Relaxed crystal structures

La2ZnPdO6 (P21/c), relaxed in r2SCAN:
{"group": "P2_1/c", "cell": {"a": 5.583, "b": 5.652, "c": 9.673, "beta": 125.22}, "sites": [["La", "4e", 0.2594, 0.0451, 0.7496], ["Zn", "2a", 0, 0, 0], ["Pd", "2d", 0.5, 0, 0.5], ["O", "4e", 0.169, 0.0186, 0.253], ["O", "4e", 0.2573, 0.7064, 0.0448], ["O", "4e", 0.3409, 0.213, 0.0456]]}

La2ZnPtO6 (P21/c), relaxed in r2SCAN:
{"group": "P2_1/c", "cell": {"a": 5.591, "b": 5.7, "c": 9.703, "beta": 125.19}, "sites": [["La", "4e", 0.2607, 0.0494, 0.7495], ["Zn", "2a", 0, 0, 0], ["Pt", "2d", 0.5, 0, 0.5], ["O", "4e", 0.1648, 0.0213, 0.2525], ["O", "4e", 0.2553, 0.7037, 0.0464], ["O", "4e", 0.3462, 0.2106, 0.0475]]}
